Relaxed crystal structures

GaNbO2 (R3m), relaxed in r2SCAN:
{"group": "R3m", "cell": {"a": 2.934, "c": 21.585}, "sites": [["Ga", "3a", 0, 0, 0], ["Nb", "3a", 0, 0, 0.1795], ["O", "3a", 0, 0, 0.7909], ["O", "3a", 0, 0, 0.9059]]}

GaNbO2 (P21/m), relaxed in r2SCAN:
{"group": "P2_1/m", "cell": {"a": 3.942, "b": 3.801, "c": 31.756, "beta": 91.67}, "sites": [["Nb", "2e", 0.0745, 0.25, 0.0427], ["O", "2e", 0.0108, 0.75, 0.0265], ["O", "2e", 0.526, 0.25, 0.0415], ["O", "2e", 0.0336, 0.25, 0.1022], ["Nb", "2e", -0.0073, 0.25, 0.1618], ["O", "2e", 0.5411, 0.25, 0.163], ["O", "2e", 0.0563, 0.75, 0.178], ["O", "2e", 0.0761, 0.25, 0.2309], ["Nb", "2e", 0.1387, 0.75, 0.2473], ["O", "2e", 0.5917, 0.75, 0.2466], ["O", "2e", 0.0971, 0.75, 0.3065], ["Ga", "2e", 0.264, 0.75, 0.3602], ["Ga", "2e", 0.7345, 0.25, 0.3678], ["Nb", "2e", 0.2238, 0.25, 0.4314], ["Ga", "2e", 0.7303, 0.75, 0.4311], ["Ga", "2e", 0.249, 0.75, 0.4997]]}

GaNbO2 (P21/m), relaxed in r2SCAN:
{"group": "P2_1/m", "cell": {"a": 3.923, "b": 3.8, "c": 72.159, "beta": 91.22}, "sites": [["Nb", "2e", 0.0688, 0.25, 0.0188], ["O", "2e", 0.5233, 0.25, 0.0183], ["O", "2e", 0.0086, 0.75, 0.0117], ["O", "2e", 0.0271, 0.25, 0.0451], ["Nb", "2e", -0.0145, 0.25, 0.0713], ["O", "2e", 0.531, 0.25, 0.0718], ["O", "2e", 0.0457, 0.75, 0.0784], ["O", "2e", 0.0628, 0.25, 0.1018], ["Nb", "2e", 0.1229, 0.75, 0.1089], ["O", "2e", 0.5775, 0.75, 0.1084], ["O", "2e", 0.0813, 0.75, 0.1352], ["Nb", "2e", 0.0396, 0.75, 0.1614], ["O", "2e", 0.5851, 0.75, 0.162], ["O", "2e", 0.0998, 0.25, 0.1685], ["O", "2e", 0.1169, 0.75, 0.1919], ["Nb", "2e", 0.177, 0.25, 0.1991], ["O", "2e", 0.6315, 0.25, 0.1985], ["O", "2e", 0.1353, 0.25, 0.2253], ["Nb", "2e", 0.0933, 0.25, 0.2515], ["O", "2e", 0.6387, 0.25, 0.252], ["O", "2e", 0.1535, 0.75, 0.2587], ["O", "2e", 0.1695, 0.25, 0.282], ["Nb", "2e", 0.229, 0.75, 0.2892], ["O", "2e", 0.6844, 0.75, 0.2887], ["O", "2e", 0.1897, 0.75, 0.3153], ["Ga", "2e", 0.1752, 0.75, 0.3399], ["Ga", "2e", 0.6891, 0.25, 0.3515], ["Ga", "2e", 0.2022, 0.25, 0.3798], ["Ga", "2e", 0.7028, 0.75, 0.38], ["Nb", "2e", 0.2152, 0.75, 0.4098], ["Ga", "2e", 0.7151, 0.25, 0.4099], ["Ga", "2e", 0.2266, 0.25, 0.4399], ["Ga", "2e", 0.7265, 0.75, 0.44], ["Nb", "2e", 0.7381, 0.25, 0.4699], ["Ga", "2e", 0.2382, 0.75, 0.4701], ["Ga", "2e", 0.25, 0.25, 0.5]]}

GaNbO2 (P21), relaxed in r2SCAN:
{"group": "P2_1", "cell": {"a": 40.098, "b": 4.903, "c": 5.89, "beta": 94.3}, "sites": [["Nb", "2a", 0.0285, 0.5429, 0.1645], ["Nb", "2a", 0.0322, 0.5, 0.616], ["O", "2a", 0.0034, 0.2946, 0.3637], ["O", "2a", 0.0053, 0.3215, 0.8839], ["O", "2a", 0.0574, 0.7475, 0.4171], ["O", "2a", 0.0554, 0.7206, 0.8971], ["Nb", "2a", 0.0927, 0.0417, 0.3961], ["Nb", "2a", 0.0892, 0, 0.9457], ["O", "2a", 0.0643, 0.2491, 0.1451], ["O", "2a", 0.0662, 0.2221, 0.6647], ["O", "2a", 0.1184, 0.796, 0.1979], ["O", "2a", 0.116, 0.8216, 0.6772], ["Nb", "2a", 0.1535, 0.5009, 0.1786], ["Nb", "2a", 0.1493, 0.5424, 0.7251], ["O", "2a", 0.1272, 0.3189, 0.4452], ["O", "2a", 0.1255, 0.2889, 0.927], ["O", "2a", 0.1772, 0.7204, 0.462], ["O", "2a", 0.1799, 0.7343, 0.9742], ["Nb", "2a", 0.2105, 0.0056, 0.5039], ["Nb", "2a", 0.2131, 0.0338, 0.9496], ["O", "2a", 0.1892, 0.2289, 0.2223], ["O", "2a", 0.1866, 0.2576, 0.7069], ["O", "2a", 0.2387, 0.8029, 0.2391], ["O", "2a", 0.2409, 0.785, 0.7481], ["Nb", "2a", 0.2701, 0.5282, 0.2719], ["Nb", "2a", 0.2724, 0.507, 0.7399], ["O", "2a", 0.2534, 0.2497, 0.4921], ["O", "2a", 0.2537, 0.2755, 1.0018], ["O", "2a", 0.307, 0.5989, 0.52], ["O", "2a", 0.3033, 0.6092, 1.0245], ["Ga", "2a", 0.3564, 0.595, 0.5456], ["Ga", "2a", 0.352, 0.6722, 1.0505], ["Ga", "2a", 0.3733, 0.1705, 0.0582], ["Ga", "2a", 0.3752, 0.0957, 0.5612], ["Ga", "2a", 0.4282, 0.1212, 0.3326], ["Ga", "2a", 0.4284, 0.1241, 0.8416], ["Ga", "2a", 0.4504, 0.6218, 0.3493], ["Ga", "2a", 0.451, 0.624, 0.8485], ["Ga", "2a", 0.4924, 0.1245, 0.3732], ["Ga", "2a", 0.4926, 0.1227, 0.8701]]}

GaNbO2 (P63/mmc), relaxed in r2SCAN:
{"group": "P6_3/mmc", "cell": {"a": 2.893, "c": 13.423}, "sites": [["Ga", "2a", 0, 0, 0], ["Nb", "2c", "1/3", "2/3", 0.25], ["O", "4e", 0, 0, 0.1535]]}

GaNbO2 (P-1), relaxed in r2SCAN:
{"group": "P-1", "cell": {"a": 3.937, "b": 3.829, "c": 69.612, "alpha": 93.15, "beta": 92.08, "gamma": 89.97}, "sites": [["Nb", "2i", -0.0513, 0.2693, 0.0193], ["O", "2i", 0.4958, 0.2688, 0.0188], ["O", "2i", 0.002, 0.7621, 0.0121], ["O", "2i", 0.0209, 0.2968, 0.0466], ["Nb", "2i", 0.0926, 0.3241, 0.0737], ["O", "2i", 0.5457, 0.3247, 0.0743], ["O", "2i", 0.0394, 0.8313, 0.081], ["O", "2i", 0.0434, 0.3556, 0.1053], ["Nb", "2i", -0.01, 0.8627, 0.1123], ["O", "2i", 0.5372, 0.8624, 0.112], ["O", "2i", 0.0627, 0.89, 0.1397], ["Nb", "2i", 0.1335, 0.9168, 0.1668], ["O", "2i", 0.5869, 0.9175, 0.1675], ["O", "2i", 0.0804, 0.4242, 0.1741], ["O", "2i", 0.0845, 0.9484, 0.1984], ["Nb", "2i", 0.0307, 0.4554, 0.2053], ["O", "2i", 0.578, 0.4554, 0.2053], ["O", "2i", 0.1039, 0.4826, 0.2328], ["Nb", "2i", 0.1719, 0.5085, 0.2598], ["O", "2i", 0.6273, 0.5095, 0.2608], ["O", "2i", 0.1218, 1.0165, 0.2675], ["O", "2i", 0.1221, 0.5399, 0.2917], ["Nb", "2i", 0.0748, 1.0485, 0.2983], ["O", "2i", 0.6176, 1.0459, 0.2998], ["O", "2i", 0.1386, 1.0754, 0.3267], ["Ga", "2i", 0.4359, 0.3712, 0.3436], ["Ga", "2i", 0.8677, 0.8137, 0.3442], ["Ga", "2i", 0.1724, 0.6255, 0.3764], ["Ga", "2i", 0.6707, 0.1276, 0.3767], ["Nb", "2i", 0.1902, 0.1566, 0.4065], ["Ga", "2i", 0.6908, 0.6574, 0.407], ["Ga", "2i", 0.2105, 0.6879, 0.4379], ["Ga", "2i", 0.7104, 0.1881, 0.438], ["Nb", "2i", 0.7301, 0.7189, 0.4688], ["Ga", "2i", 0.2303, 0.2192, 0.4692], ["Ga", "2i", 0.25, 0.75, 0.5]]}

GaNbO2 (Pm), relaxed in r2SCAN:
{"group": "Pm", "cell": {"a": 3.913, "b": 3.798, "c": 79.406, "beta": 90.6}, "sites": [["Nb", "1a", 0.028, 0, 0.0164], ["O", "1a", 0.5535, 0, 0.0137], ["O", "1b", 0.0675, 0.5, 0.0232], ["Ga", "1a", 0.5505, 0, -0.0148], ["O", "1a", 0.0521, 0, -0.0071], ["O", "1b", 0.5413, 0.5, -0.0186], ["Nb", "1b", 0.1379, 0.5, 0.0512], ["O", "1a", 0.0863, 0, 0.0442], ["O", "1b", 0.5957, 0.5, 0.05], ["O", "1b", 0.0948, 0.5, 0.0748], ["Nb", "1b", 0.4736, 0.5, -0.0457], ["O", "1a", 0.5253, 0, -0.0394], ["O", "1b", 0.0168, 0.5, -0.0462], ["O", "1b", 0.5247, 0.5, -0.0699], ["Nb", "1b", 0.0472, 0.5, 0.0989], ["O", "1b", 0.5914, 0.5, 0.0988], ["O", "1a", 0.1049, 0, 0.105], ["O", "1b", 0.1163, 0.5, 0.1263], ["Nb", "1a", 0.1731, 0, 0.1332], ["O", "1a", 0.6301, 0, 0.1321], ["O", "1a", 0.1307, 0, 0.1567], ["Nb", "1a", 0.0832, 0, 0.1809], ["O", "1a", 0.6274, 0, 0.1809], ["O", "1b", 0.1409, 0.5, 0.187], ["O", "1a", 0.1523, 0, 0.2083], ["Nb", "1b", 0.2091, 0.5, 0.2152], ["O", "1b", 0.6661, 0.5, 0.2141], ["O", "1b", 0.1667, 0.5, 0.2387], ["Nb", "1b", 0.1191, 0.5, 0.2629], ["O", "1b", 0.6633, 0.5, 0.2628], ["O", "1a", 0.1768, 0, 0.2691], ["O", "1b", 0.1874, 0.5, 0.2902], ["Nb", "1a", 0.2438, 0, 0.2972], ["O", "1a", 0.7013, 0, 0.2962], ["O", "1a", 0.2026, 0, 0.3207], ["Nb", "1b", 0.5673, 0.5, -0.0934], ["O", "1b", 0.0244, 0.5, -0.0945], ["O", "1a", 0.5106, 0, -0.1003], ["O", "1b", 0.4992, 0.5, -0.1216], ["Nb", "1a", 0.4416, 0, -0.1277], ["O", "1a", -0.0142, 0, -0.1278], ["O", "1a", 0.4891, 0, -0.1519], ["Nb", "1a", 0.5316, 0, -0.1754], ["O", "1a", -0.0114, 0, -0.1765], ["O", "1b", 0.4749, 0.5, -0.1824], ["O", "1a", 0.4635, 0, -0.2036], ["Nb", "1b", 0.4059, 0.5, -0.2097], ["O", "1b", -0.0499, 0.5, -0.2098], ["O", "1b", 0.4535, 0.5, -0.2339], ["Nb", "1b", 0.4962, 0.5, -0.2574], ["O", "1b", -0.0467, 0.5, -0.2585], ["O", "1a", 0.4401, 0, -0.2644], ["O", "1b", 0.429, 0.5, -0.2855], ["Nb", "1a", 0.3734, 0, -0.2918], ["O", "1a", -0.0841, 0, -0.2922], ["O", "1a", 0.4241, 0, -0.3159], ["Ga", "1a", 0.2199, 0, 0.3433], ["Ga", "1a", 0.7261, 0, 0.3666], ["Ga", "1b", 0.2265, 0.5, 0.367], ["Nb", "1a", 0.2346, 0, 0.3951], ["Ga", "1b", 0.734, 0.5, 0.393], ["Ga", "1a", 0.7402, 0, 0.422], ["Ga", "1b", 0.2403, 0.5, 0.422], ["Ga", "1a", 0.2463, 0, 0.4488], ["Nb", "1b", 0.7465, 0.5, 0.4498], ["Ga", "1a", 0.7523, 0, 0.4768], ["Ga", "1b", 0.2523, 0.5, 0.4769], ["Nb", "1a", 0.2584, 0, 0.5044], ["Ga", "1b", 0.7583, 0.5, 0.5039], ["Ga", "1a", 0.764, 0, 0.5315], ["Ga", "1b", 0.2641, 0.5, 0.5315], ["Ga", "1a", 0.2698, 0, 0.5588], ["Nb", "1b", 0.77, 0.5, 0.559], ["Ga", "1a", 0.7745, 0, 0.5862], ["Ga", "1b", 0.2745, 0.5, 0.5862], ["Nb", "1a", 0.2711, 0, 0.6135], ["Ga", "1b", 0.7742, 0.5, 0.6148], ["Ga", "1a", 0.7637, 0, 0.6409], ["Ga", "1b", 0.2773, 0.5, 0.6415], ["Ga", "1a", 0.1939, 0, 0.6647]]}

GaNbO2 (P21/m), relaxed in r2SCAN:
{"group": "P2_1/m", "cell": {"a": 5.141, "b": 2.952, "c": 7.258, "beta": 101.71}, "sites": [["Nb", "2e", 0.2216, 0.25, -0.0013], ["O", "2e", 0.6221, 0.25, 0.1453], ["O", "2e", 0.1612, 0.75, 0.1951], ["Ga", "2e", 0.7554, 0.25, 0.5244]]}

GaNbO2 (P21), no spin, relaxed in r2SCAN:
{"group": "P2_1", "cell": {"a": 5.658, "b": 4.812, "c": 40.289, "beta": 91.26}, "sites": [["Ga", "2a", 0.2248, 0.4757, 0.0145], ["Ga", "2a", 0.7624, 0.4748, 0.0156], ["Ga", "2a", 0.2524, -0.0236, 0.0489], ["Ga", "2a", 0.7592, 0.9735, 0.0498], ["Ga", "2a", 0.4885, 0.4758, 0.0673], ["Ga", "2a", 0.7495, 0.4906, 0.121], ["Ga", "2a", 0.0233, 0.996, 0.1078], ["Ga", "2a", 0.2576, 0.5, 0.1302], ["Ga", "2a", 0.5794, 0.0567, 0.1701], ["Ga", "2a", 0.0964, 0.3638, 0.1852], ["Nb", "2a", 0.5149, -0.0211, 0.1068], ["Nb", "2a", 0.3264, 0.8429, 0.2407], ["Nb", "2a", 0.8167, 0.3394, 0.2488], ["Nb", "2a", 0.5532, 0.384, 0.3048], ["Nb", "2a", 0.0457, 0.8794, 0.3136], ["Nb", "2a", 0.7868, 0.8356, 0.3682], ["Nb", "2a", 0.2794, 0.334, 0.377], ["Nb", "2a", 0.0193, 0.3796, 0.432], ["Nb", "2a", 0.5131, 0.8794, 0.4406], ["Nb", "2a", 0.2534, 0.8346, 0.4956], ["O", "2a", 0.8123, 0.1886, 0.2], ["O", "2a", 0.3144, 0.0686, 0.2013], ["O", "2a", 0.0856, 0.5692, 0.2271], ["O", "2a", 0.58, 0.6306, 0.2298], ["O", "2a", 0.0359, 0.0604, 0.2641], ["O", "2a", 0.5161, 0.1334, 0.2653], ["O", "2a", 0.8541, 0.5857, 0.2891], ["O", "2a", 0.3301, 0.6628, 0.2898], ["O", "2a", 0.2731, 0.1581, 0.3271], ["O", "2a", 0.7497, 0.0895, 0.3285], ["O", "2a", 0.0859, 0.6268, 0.3528], ["O", "2a", 0.5602, 0.5577, 0.3544], ["O", "2a", 0.5043, 0.057, 0.3908], ["O", "2a", 0.9798, 0.1271, 0.3926], ["O", "2a", 0.3182, 0.5864, 0.4164], ["O", "2a", 0.7945, 0.6565, 0.4181], ["O", "2a", 0.7377, 0.1568, 0.4545], ["O", "2a", 0.214, 0.0865, 0.4562], ["O", "2a", 0.5524, 0.6273, 0.4801], ["O", "2a", 0.0285, 0.5571, 0.4818]]}
